Relaxed structures from a DFT study of these cases:
- an O vacancy with added N near the interface of amorphous Al2O3 on amorphous In3GaZn2O8
- an O vacancy near the interface of amorphous Al2O3 on amorphous In3GaZn2O8

They can include metastable forms and reference structures, such as a clean host or a free molecule. Learned potentials proposed many of the starting structures, and made any amorphous part.

A periodic cell (Al52Ga10In30NO157Zn20, charge +2, net moment 1 μB), relaxed in r2SCAN:
270
Lattice="11 0 0 0 11 0 0 0 26.1985" pbc="T T T"
O 0.323 10.073 0.22
O 7.53 9.479 0.265
In 8.235 3.523 0.394
In 2.553 3.761 0.643
O 5.535 7.162 0.604
Zn 6.903 0.237 0.809
Zn 3.582 0.36 0.78
O 9.242 5.189 0.982
Ga 5.729 5.279 1.029
In 3.474 7.476 1.102
In 9.394 9.126 1.082
O 5.979 3.208 1.154
O 1.327 7.747 1.168
O 3.856 5.228 1.422
In 0.1 6.046 1.411
Zn 0.043 2.463 1.627
O 9.176 2.262 1.724
O 3.275 9.693 1.747
O 3.303 2.054 1.936
Zn 1.339 9.727 1.958
O 1.04 4.016 2.277
O 5.838 0.15 2.449
O 9.459 7.512 2.42
O 0.866 0.823 2.551
O 8.868 10.536 2.587
O 6.546 5.641 2.73
Zn 8.479 5.747 2.675
In 5.341 2.16 2.801
O 3.965 7.289 3.167
Zn 4.121 5.209 3.406
Ga 10.341 0.139 3.496
Ga 2.337 1.546 3.476
Zn 8.871 2.778 3.533
O 0.585 6.555 3.64
In 4.305 9.485 3.565
O 0.265 9.483 3.655
O 7.174 1.994 3.963
O 9.461 4.551 4.005
Ga 10.222 7.784 4.123
In 7.278 10.734 4.13
O 4.705 3.55 4.239
O 6.191 8.954 4.152
O 3.488 0.346 4.325
In 0.656 4.478 4.324
Zn 2.334 7.156 4.279
In 6.442 6.924 4.493
O 10.072 1.556 4.599
O 2.661 5.322 4.812
O 1.778 2.603 4.889
O 8.564 7.186 5.026
O 2.996 8.711 5.264
Zn 1.24 9.53 5.372
In 6.32 2.891 5.641
O 6.883 5.004 5.62
O 8.834 10.236 5.595
O 10.873 8.173 5.928
O 6.291 0.482 5.971
In 8.972 5.089 6.027
Zn 4.277 0.466 6.087
In 3.192 3.877 6.111
O 5.287 7.028 6.243
O 0.102 4.887 6.338
In 9.191 1.123 6.452
Zn 1.234 1.612 6.524
O 4.517 2.339 6.63
O 8.157 3.008 6.763
In 8.876 8.479 6.821
O 1.402 10.69 6.868
Zn 0.408 6.635 7.069
In 3.913 8.209 7.142
Zn 5.934 5.532 7.236
O 10.693 1.822 7.613
O 2.124 2.931 7.734
O 9.383 6.527 7.662
O 4.375 10.244 7.748
O 4.205 4.763 7.92
O 1.811 7.835 7.945
In 6.478 10.824 7.971
O 7.265 8.873 8.1
Ga 0.989 9.572 8.23
O 8.347 0.668 8.362
In 4.013 2.661 8.683
In 7.776 2.837 8.848
O 10.216 9.305 8.815
O 6.813 4.942 8.916
O 5.935 1.749 8.968
In 0.39 3.109 9.039
Zn 8.659 5.641 9.198
O 4.586 7.726 9.163
O 9.467 3.909 9.673
In 4.744 5.526 9.816
Zn 2.142 7.692 9.923
In 6.529 8.146 9.935
O 1.875 9.77 9.881
In 4.025 10.245 9.892
O 3.303 1.197 10.005
In 9.328 0.142 10.081
Ga 10.033 8.151 10.309
O 1.781 3.879 10.406
O 8.421 7.212 10.407
O 10.856 1.464 10.463
O 6.159 10.165 10.474
O 0.387 7.005 10.636
Zn 1.558 0.648 10.681
O 4.609 3.523 10.65
O 7.954 1.721 10.863
Zn 5.957 2 10.947
O 3.035 6.394 10.98
O 5.938 6.475 11.421
O 9.779 9.598 11.504
Ga 3.02 3.031 11.555
In 9.328 2.891 11.818
In 1.24 5.423 11.8
N 3.787 9.462 11.983
Zn 7.848 6.261 12.08
O 2.185 1.565 12.345
O 4.883 8.79 12.398
O 10.891 3.957 12.462
Zn 5.954 10.512 12.511
O 5.378 1.328 12.642
O 8.011 4.467 12.6
In 4.267 6.446 12.666
O 3.132 4.475 12.829
O 8.374 7.805 13.243
O 10.063 1.403 13.346
Ga 9.842 9.035 13.271
Ga 0.894 1.461 13.623
In 2.425 9.357 13.632
O 0.516 8.365 13.712
O 0.836 5.679 13.982
O 3.239 7.398 14.085
Ga 5.874 2.128 14.186
O 5.654 3.971 14.237
Al 10.961 4.196 14.191
Al 7.571 4.207 14.288
O 7.677 2.41 14.49
O 6.346 10.325 14.492
O 1.351 10.931 14.527
Zn 3.717 4.227 14.596
In 7.131 8.419 14.723
O 1.007 2.904 14.768
O 9.354 9.898 14.841
Al 0.711 7.086 14.945
O 9.426 4.458 15.031
In 9.136 1.069 15.216
O 7.29 5.72 15.339
O 3.02 9.319 15.694
O 5.205 1.513 15.85
O 10.113 7.238 15.785
Al 3.556 7.578 15.921
O 5.58 7.625 15.915
O 3.996 5.738 15.986
Al 8.967 5.899 16.003
Al 1.812 10.495 16.248
Al 6.104 10.986 16.157
O 3.022 3.487 16.321
O 1.826 6.848 16.268
Al 9.738 8.944 16.332
Al 5.74 5.79 16.396
Al 1.197 2.606 16.559
O 7.755 0.365 16.72
O 10.376 2.038 16.681
O 8.044 8.46 16.677
Al 2.309 5.173 16.759
O 2.048 1.107 16.865
O 0.272 9.689 16.917
Al 4.549 2.78 16.982
O 0.623 4.301 17.024
O 5.742 4.106 17.191
O 5.464 9.805 17.312
Al 9.745 3.522 17.439
Al 6.484 8.231 17.523
O 8.855 5.101 17.555
O 8.018 2.819 17.838
O 3.83 7.737 17.869
O 6.573 6.37 17.957
Al 7.236 4.386 18.142
O 2.573 10.223 18.194
Al 7.86 1.149 18.322
Al 4.081 9.398 18.352
O 4.189 1.962 18.459
O 2.518 5.282 18.494
Al 2.503 1.086 18.729
Al 0.816 9.597 18.671
O 1.397 2.559 18.762
Al 2.69 6.951 18.984
Al 1.083 4.354 19.146
O 6.427 0.549 19.166
O 10.172 3.465 19.209
O 1.3 7.98 19.166
O 9.3 0.833 19.321
O 6.765 8.521 19.255
O 10.124 9.078 19.257
O 10.998 5.736 19.449
O 0.782 0.201 19.537
Al 10.851 1.819 19.538
Al 7.169 6.786 19.704
O 7.465 4.726 19.876
Al 10.63 7.426 19.917
Al 5.042 1.513 19.993
Al 9.396 5.031 19.979
O 8.883 6.803 20.026
O 4.495 9.358 20.138
Al 6.338 9.975 20.321
Al 9.438 10.326 20.265
O 3.308 0.864 20.417
O 3.399 6.777 20.577
O 1.803 4.298 20.916
O 5.889 6.379 20.875
O 5.877 2.823 20.964
O 7.936 10.201 21.079
O 0.413 1.897 21.262
Al 6.083 4.626 21.339
Al 4.796 7.755 21.326
O 5.53 0.356 21.402
Al 0.925 0.185 21.469
O 2.027 9.808 21.536
Al 3.746 10.454 21.508
O 0.11 7.422 21.629
O 9.798 4.638 21.652
Al 2.905 5.49 21.668
O 10.378 10.404 21.732
O 6.138 8.784 21.969
Al 1.327 3.083 22.11
O 4.324 4.562 22.214
Al 6.472 1.671 22.312
Al 1.656 8.155 22.4
Al 0.073 5.758 22.551
O 3.589 8.306 22.584
O 8.133 2.278 22.69
Al 7.521 9.57 22.677
O 7.143 4.846 22.829
O 1.853 6.309 22.819
O 2.722 2.405 23.015
Al 8.768 4.066 22.977
O 0.604 4.048 23.343
O 3.935 10.909 23.311
O 0.975 0.415 23.429
Al 10.416 10.008 23.439
Al 4.102 3.388 23.524
O 8.946 8.903 23.49
O 6.994 0.084 23.576
O 5.547 2.374 23.692
O 9.8 5.886 23.806
Al 2.605 0.854 23.892
O 0.703 8.806 23.867
O 4.967 6.452 24.037
Al 6.509 5.769 24.226
Al 4.103 7.917 24.214
Al 8.5 1.492 24.27
Al 9.213 7.38 24.441
Al 5.37 10.807 24.36
O 9.797 0.323 24.581
O 9.299 3.352 24.602
O 7.511 7.116 24.847
O 5.35 9.101 24.82
Al 0.023 3.872 24.975
O 3.977 3.39 25.306
Al 0.484 0.619 25.385
O 2.778 8.053 25.35
O 2.303 0.63 25.571
Al 5.655 2.588 25.596
O 6.55 4.605 25.564
Al 0.984 8.414 25.63
O 7.422 1.783 25.664
O 5.151 0.766 25.844
O 10.231 7.771 25.823
Al 6.514 8.218 25.829
O 0.415 2.349 25.87
O 1 4.967 25.965

A periodic cell (Al52Ga10In30NO157Zn20, charge +3, net moment 2 μB), relaxed in r2SCAN:
270
Lattice="11 0 0 0 11 0 0 0 26.1985" pbc="T T T"
O 0.338 10.118 0.218
O 7.534 9.474 0.268
In 8.248 3.522 0.358
In 2.54 3.793 0.596
O 5.548 7.146 0.564
Zn 6.879 0.225 0.8
Zn 3.559 0.396 0.774
O 9.258 5.189 0.962
Ga 5.733 5.274 1.019
O 5.988 3.225 1.144
In 3.499 7.491 1.095
In 9.404 9.161 1.086
O 1.358 7.784 1.181
O 3.858 5.242 1.411
In 0.106 6.093 1.402
Zn 0.048 2.541 1.577
O 9.191 2.272 1.704
O 3.288 9.719 1.731
O 3.308 2.099 1.913
Zn 1.353 9.753 1.951
O 1.053 4.058 2.278
O 9.459 7.532 2.42
O 5.833 0.16 2.455
O 0.874 0.88 2.509
Zn 8.475 5.768 2.642
O 8.867 10.563 2.584
O 6.547 5.663 2.727
In 5.338 2.179 2.782
O 4.002 7.311 3.165
Ga 10.359 0.202 3.429
Ga 2.33 1.61 3.445
Zn 4.116 5.222 3.388
Zn 8.885 2.821 3.499
In 4.321 9.533 3.541
O 0.592 6.596 3.644
O 0.256 9.532 3.644
O 7.187 2.045 3.915
O 9.463 4.588 3.995
Ga 10.219 7.816 4.119
In 7.291 10.767 4.104
O 4.697 3.565 4.225
Zn 2.348 7.191 4.245
O 6.187 8.992 4.185
O 3.467 0.392 4.289
In 0.661 4.517 4.315
In 6.428 6.957 4.49
O 10.07 1.577 4.576
O 2.675 5.363 4.824
O 1.78 2.636 4.888
O 8.56 7.216 5.031
O 2.992 8.753 5.227
Zn 1.233 9.572 5.352
In 6.337 2.942 5.592
O 6.869 5.049 5.629
O 8.76 10.263 5.658
O 6.277 0.573 5.883
O 10.868 8.213 5.929
Zn 4.263 0.564 6.021
In 8.971 5.123 6.011
In 3.187 3.907 6.113
O 0.102 4.91 6.33
O 5.339 7.104 6.312
In 9.207 1.163 6.425
Zn 1.256 1.613 6.507
O 4.548 2.413 6.637
O 8.157 3.041 6.758
In 8.87 8.487 6.824
O 1.424 10.694 6.878
Zn 0.419 6.657 7.04
In 3.9 8.28 7.097
Zn 5.922 5.549 7.247
O 10.713 1.829 7.591
O 4.404 10.334 7.636
O 2.145 2.925 7.734
O 9.378 6.543 7.664
In 6.517 10.856 7.818
O 1.829 7.834 7.925
O 4.202 4.809 7.973
O 7.275 8.926 8.147
Ga 1.006 9.559 8.226
O 8.358 0.691 8.343
In 4.023 2.654 8.683
In 7.776 2.822 8.837
O 10.241 9.307 8.833
O 6.812 4.954 8.941
O 5.939 1.711 8.959
In 0.399 3.083 9.039
Zn 8.676 5.634 9.194
O 4.479 8.033 9.235
O 9.466 3.893 9.671
In 4.07 10.239 9.756
In 4.808 5.453 9.87
Zn 2.262 7.658 9.89
In 6.529 8.175 9.944
O 1.935 9.764 9.866
O 3.337 1.178 10.04
In 9.343 0.117 10.05
Ga 10.077 8.133 10.315
O 10.87 1.435 10.45
O 1.806 3.815 10.407
O 8.44 7.219 10.4
O 0.461 7.009 10.617
O 6.108 10.137 10.641
Zn 1.563 0.589 10.68
O 4.631 3.476 10.677
O 7.96 1.68 10.867
Zn 5.969 1.944 10.941
O 3.1 6.319 10.984
O 5.92 6.532 11.437
Ga 3.029 2.925 11.545
O 9.809 9.587 11.506
In 9.323 2.877 11.803
In 1.25 5.382 11.753
N 3.707 9.438 12.029
Zn 7.856 6.27 12.06
O 2.163 1.489 12.355
O 10.89 3.941 12.439
O 4.752 8.895 12.431
O 7.984 4.465 12.554
Zn 6.066 10.592 12.57
O 5.352 1.363 12.666
In 4.276 6.201 12.726
O 3.105 4.363 12.85
O 8.35 7.813 13.232
Ga 9.815 9.039 13.273
O 10.042 1.404 13.363
Ga 0.875 1.431 13.637
O 0.479 8.312 13.716
In 2.344 9.286 13.721
O 0.869 5.653 13.961
O 3.379 7.424 14.05
Ga 5.844 2.19 14.196
O 5.619 4.044 14.193
Al 10.972 4.177 14.169
Al 7.585 4.232 14.254
O 7.647 2.444 14.499
O 6.342 10.287 14.495
Zn 3.649 4.137 14.638
O 1.333 10.899 14.551
O 1.008 2.883 14.771
In 7.134 8.374 14.752
O 9.351 9.892 14.851
O 9.421 4.486 14.957
Al 0.651 7.03 14.954
In 9.103 1.078 15.227
O 7.283 5.723 15.328
O 3.003 9.288 15.716
O 5.187 1.516 15.842
O 10.08 7.22 15.797
Al 3.568 7.551 15.928
O 5.573 7.601 15.935
O 3.98 5.71 15.981
Al 8.958 5.865 15.999
O 1.823 6.835 16.226
Al 6.084 10.978 16.154
Al 9.725 8.938 16.348
Al 1.804 10.471 16.297
O 3.003 3.464 16.358
Al 5.73 5.762 16.397
Al 1.174 2.595 16.579
O 7.73 0.365 16.719
O 10.353 2.038 16.683
O 8.031 8.465 16.694
Al 2.287 5.166 16.77
O 2.024 1.093 16.879
O 0.258 9.665 16.939
Al 4.534 2.756 17.012
O 0.605 4.296 17.021
O 5.734 4.078 17.187
O 5.447 9.791 17.306
Al 9.724 3.49 17.49
O 8.838 5.06 17.535
Al 6.47 8.213 17.535
O 8 2.789 17.869
O 3.822 7.718 17.872
O 6.571 6.341 17.958
Al 7.224 4.363 18.152
O 2.56 10.197 18.192
Al 7.839 1.119 18.342
Al 4.075 9.381 18.366
O 4.168 1.926 18.475
O 2.502 5.28 18.499
Al 0.804 9.572 18.698
Al 2.478 1.061 18.753
O 1.377 2.551 18.764
Al 2.697 6.94 19.006
O 6.409 0.51 19.18
O 10.151 3.447 19.249
Al 1.084 4.343 19.174
O 1.294 7.952 19.178
O 9.292 0.808 19.325
O 6.759 8.497 19.259
O 10.123 9.058 19.287
O 0.78 0.192 19.541
O 10.984 5.709 19.478
Al 10.838 1.801 19.557
Al 7.165 6.766 19.708
O 7.466 4.697 19.886
Al 10.625 7.403 19.942
Al 5.017 1.465 20.008
Al 9.386 5.016 20.027
O 8.875 6.784 20.037
O 4.491 9.328 20.143
Al 6.33 9.939 20.343
Al 9.429 10.309 20.287
O 3.291 0.816 20.434
O 3.413 6.759 20.589
O 1.816 4.282 20.917
O 5.891 6.348 20.872
O 5.862 2.785 20.957
O 7.929 10.184 21.096
O 0.408 1.89 21.27
Al 6.066 4.595 21.331
Al 4.811 7.721 21.349
O 5.513 0.312 21.42
Al 0.922 0.178 21.484
O 1.994 9.779 21.531
Al 3.726 10.386 21.54
O 9.763 4.658 21.717
Al 2.916 5.472 21.676
O 0.102 7.394 21.654
O 10.37 10.405 21.748
O 6.158 8.749 21.97
Al 1.343 3.066 22.114
O 4.332 4.537 22.208
Al 6.446 1.627 22.297
Al 1.65 8.146 22.412
O 8.122 2.19 22.649
Al 0.107 5.746 22.59
O 3.603 8.353 22.571
Al 7.535 9.534 22.694
O 7.136 4.796 22.814
O 1.891 6.319 22.821
Al 8.7 3.917 22.913
O 2.74 2.382 22.995
O 0.649 4.055 23.331
O 3.921 10.893 23.339
O 0.973 0.409 23.431
Al 4.111 3.362 23.513
O 8.97 8.883 23.508
Al 10.432 10.009 23.458
O 7.005 0.057 23.596
O 5.552 2.342 23.687
Al 2.598 0.856 23.901
O 0.714 8.802 23.88
O 10.006 5.891 23.977
O 5.008 6.486 23.95
Al 6.527 5.759 24.201
Al 4.122 7.931 24.2
Al 8.45 1.417 24.258
Al 5.368 10.805 24.372
O 9.258 3.363 24.549
Al 9.272 7.371 24.482
O 9.793 0.32 24.59
O 7.553 7.089 24.834
O 5.378 9.097 24.812
Al 10.951 4.036 24.932
O 3.989 3.401 25.288
O 2.804 8.069 25.345
Al 0.461 0.695 25.391
O 6.543 4.597 25.539
O 2.279 0.717 25.584
Al 5.658 2.597 25.593
Al 1.009 8.445 25.643
O 7.415 1.774 25.663
O 0.371 2.446 25.824
Al 6.545 8.202 25.808
O 5.144 0.769 25.851
O 10.253 7.809 25.873
O 1.015 5.032 25.965

A periodic cell (Al52Ga10In30NO157Zn20, charge +1), relaxed in r2SCAN:
270
Lattice="11 0 0 0 11 0 0 0 26.1985" pbc="T T T"
O 0.325 10.072 0.213
O 7.534 9.481 0.253
In 8.224 3.522 0.407
O 5.524 7.166 0.606
In 2.555 3.738 0.656
Zn 6.926 0.246 0.805
Zn 3.592 0.343 0.779
O 9.249 5.178 0.981
Ga 5.723 5.278 1.033
O 5.974 3.194 1.149
In 3.458 7.462 1.105
In 9.392 9.111 1.086
O 1.31 7.739 1.159
O 3.853 5.214 1.425
In 0.106 6.024 1.424
Zn 0.039 2.416 1.641
O 9.167 2.245 1.717
O 3.271 9.676 1.744
O 3.297 2.03 1.935
Zn 1.334 9.726 1.962
O 1.041 3.974 2.276
O 5.849 0.136 2.427
O 9.46 7.491 2.411
O 0.863 0.792 2.579
O 8.87 10.523 2.582
O 6.556 5.63 2.716
Zn 8.489 5.719 2.689
In 5.341 2.138 2.803
O 3.947 7.26 3.162
Zn 4.115 5.181 3.421
Ga 10.33 0.092 3.538
Ga 2.345 1.522 3.493
Zn 8.867 2.743 3.538
O 0.581 6.512 3.623
In 4.289 9.451 3.573
O 0.262 9.444 3.651
O 7.168 1.971 3.963
O 9.466 4.516 4.004
Ga 10.218 7.746 4.12
O 6.184 8.926 4.136
In 7.273 10.708 4.135
O 4.709 3.523 4.235
O 3.529 0.339 4.312
In 0.662 4.432 4.326
Zn 2.324 7.115 4.289
In 6.452 6.897 4.495
O 10.063 1.533 4.608
O 2.657 5.28 4.822
O 1.783 2.569 4.911
O 8.565 7.147 5.014
O 2.967 8.691 5.24
Zn 1.213 9.495 5.389
O 6.891 4.977 5.601
O 8.87 10.192 5.558
In 6.318 2.859 5.654
O 10.868 8.117 5.913
O 6.33 0.451 5.982
In 8.976 5.024 6.043
Zn 4.3 0.437 6.091
In 3.179 3.857 6.168
O 5.24 6.973 6.203
O 0.117 4.843 6.327
In 9.178 1.083 6.464
Zn 1.218 1.598 6.561
O 4.52 2.314 6.635
O 8.148 2.978 6.771
In 8.88 8.433 6.826
O 1.298 10.668 6.877
Zn 0.407 6.587 7.064
In 3.918 8.193 7.119
Zn 5.934 5.508 7.217
O 10.655 1.904 7.593
O 9.401 6.464 7.657
O 4.334 10.207 7.667
O 2.149 2.86 7.792
O 4.204 4.754 7.897
O 1.807 7.79 7.909
In 6.469 10.721 7.986
O 7.238 8.731 8.062
Ga 0.997 9.524 8.245
O 8.368 0.576 8.346
In 4.05 2.551 8.72
O 10.221 9.239 8.803
O 5.989 1.71 8.941
In 7.773 2.803 8.87
O 6.831 4.898 8.864
In 0.398 3.079 9.091
Zn 8.645 5.618 9.206
O 4.533 7.815 9.198
O 9.448 3.874 9.726
In 4.759 5.43 9.808
Zn 2.126 7.588 9.871
O 1.857 9.673 9.907
In 4.013 10 9.92
O 3.428 1.005 9.998
In 6.519 8.146 10.004
In 9.409 0.107 10.051
O 6.138 10.235 10.177
Ga 10.057 8.111 10.317
O 10.956 1.393 10.441
O 8.436 7.2 10.411
O 1.766 3.846 10.459
O 4.571 3.481 10.58
O 0.385 6.934 10.63
Zn 1.673 0.637 10.665
Zn 6.076 1.291 10.871
O 8.044 1.615 10.856
O 3.048 6.35 10.952
O 5.999 6.347 11.314
O 9.813 9.566 11.491
Ga 3.091 3.064 11.597
In 9.293 2.897 11.847
In 1.264 5.395 11.838
Zn 7.87 6.264 12.077
N 4.027 9.537 12.14
O 2.257 1.579 12.35
O 5.151 8.555 12.374
O 10.87 3.955 12.498
In 4.319 6.568 12.587
O 5.37 1.556 12.665
O 8.07 4.502 12.674
O 3.166 4.51 12.836
Zn 5.027 10.778 13.142
O 10.077 1.421 13.34
O 8.366 7.804 13.275
Ga 9.825 9.039 13.26
Ga 0.917 1.477 13.584
In 2.438 9.29 13.563
O 0.505 8.363 13.702
O 0.832 5.675 14.018
O 3.201 7.343 14.086
Ga 5.926 2.267 14.227
Al 10.95 4.2 14.225
O 5.7 4.094 14.337
Al 7.623 4.279 14.355
O 7.724 2.48 14.536
O 1.382 10.923 14.454
Zn 3.737 4.334 14.598
In 6.974 8.506 14.581
O 6.207 10.421 14.624
O 0.997 2.895 14.772
O 9.346 9.958 14.8
Al 0.719 7.104 14.95
O 9.453 4.49 15.148
In 9.164 1.1 15.217
O 7.319 5.771 15.392
O 3.011 9.322 15.671
O 10.131 7.291 15.803
O 5.229 1.608 15.88
Al 3.544 7.592 15.915
O 5.55 7.658 15.899
O 3.989 5.764 16.028
Al 8.968 5.991 16.061
Al 1.8 10.509 16.18
Al 6.097 0.078 16.269
O 3.01 3.521 16.319
O 1.817 6.872 16.29
Al 9.703 8.995 16.28
Al 5.743 5.824 16.39
Al 1.208 2.62 16.56
O 8.005 8.502 16.581
O 7.78 0.411 16.744
O 10.384 2.06 16.702
O 2.054 1.109 16.834
Al 2.301 5.197 16.764
O 0.251 9.735 16.882
Al 4.538 2.852 16.997
O 0.621 4.324 17.021
O 5.733 4.16 17.235
Al 9.767 3.592 17.393
O 5.447 9.844 17.351
Al 6.489 8.275 17.485
O 8.877 5.178 17.616
O 8.035 2.886 17.817
O 3.818 7.754 17.875
O 6.579 6.423 17.952
Al 7.244 4.442 18.146
O 2.566 10.244 18.195
Al 7.883 1.222 18.325
Al 4.061 9.408 18.358
O 4.18 1.994 18.453
O 2.507 5.299 18.502
Al 0.802 9.63 18.633
Al 2.505 1.097 18.706
O 1.408 2.576 18.736
Al 2.667 6.973 18.975
O 6.436 0.611 19.146
Al 1.068 4.374 19.141
O 10.194 3.504 19.187
O 1.287 8.018 19.152
O 6.78 8.569 19.229
O 10.113 9.115 19.24
O 9.301 0.884 19.335
O 0.773 0.223 19.523
Al 10.858 1.851 19.515
O 0.005 5.776 19.451
Al 7.166 6.839 19.694
O 7.461 4.76 19.883
Al 9.395 5.069 19.949
Al 10.626 7.466 19.909
Al 5.041 1.554 19.983
O 8.879 6.842 20.028
O 4.494 9.38 20.139
Al 6.34 10.011 20.297
Al 9.439 10.363 20.254
O 3.303 0.893 20.406
O 3.38 6.807 20.571
O 1.794 4.314 20.913
O 5.881 6.415 20.861
O 5.877 2.854 20.963
O 7.934 10.235 21.065
O 0.419 1.917 21.245
Al 6.089 4.659 21.328
Al 4.783 7.785 21.315
O 5.531 0.387 21.379
Al 0.929 0.205 21.452
O 2.037 9.83 21.533
Al 3.75 10.494 21.491
O 9.799 4.661 21.626
O 0.107 7.455 21.623
Al 2.897 5.51 21.657
O 10.381 10.423 21.721
O 6.134 8.808 21.956
Al 1.321 3.101 22.109
O 4.319 4.589 22.205
Al 6.476 1.696 22.311
Al 1.657 8.174 22.395
Al 0.061 5.778 22.53
O 3.583 8.303 22.592
O 8.137 2.308 22.688
Al 7.515 9.595 22.66
O 7.14 4.874 22.826
O 1.837 6.319 22.81
O 2.721 2.431 23.014
Al 8.781 4.117 22.978
O 0.583 4.058 23.341
O 3.941 10.93 23.295
O 0.981 0.437 23.418
Al 10.412 10.02 23.425
Al 4.103 3.416 23.521
O 8.938 8.919 23.471
O 6.978 0.099 23.555
O 5.548 2.402 23.685
O 9.761 5.9 23.768
Al 2.611 0.873 23.885
O 0.704 8.826 23.861
O 4.952 6.443 24.058
Al 6.502 5.775 24.233
Al 4.094 7.913 24.22
Al 8.525 1.537 24.266
Al 9.195 7.396 24.424
Al 5.369 10.807 24.351
O 9.8 0.337 24.566
O 9.303 3.365 24.603
O 7.499 7.13 24.843
O 5.339 9.103 24.818
Al 0.032 3.856 24.984
O 3.974 3.393 25.304
O 2.767 8.048 25.349
Al 0.493 0.611 25.375
O 2.313 0.624 25.562
Al 5.651 2.586 25.591
O 6.552 4.613 25.57
Al 0.974 8.415 25.626
O 7.426 1.789 25.65
O 5.15 0.768 25.83
O 10.22 7.779 25.799
Al 6.502 8.225 25.834
O 0.417 2.334 25.873
O 1.005 4.955 25.97
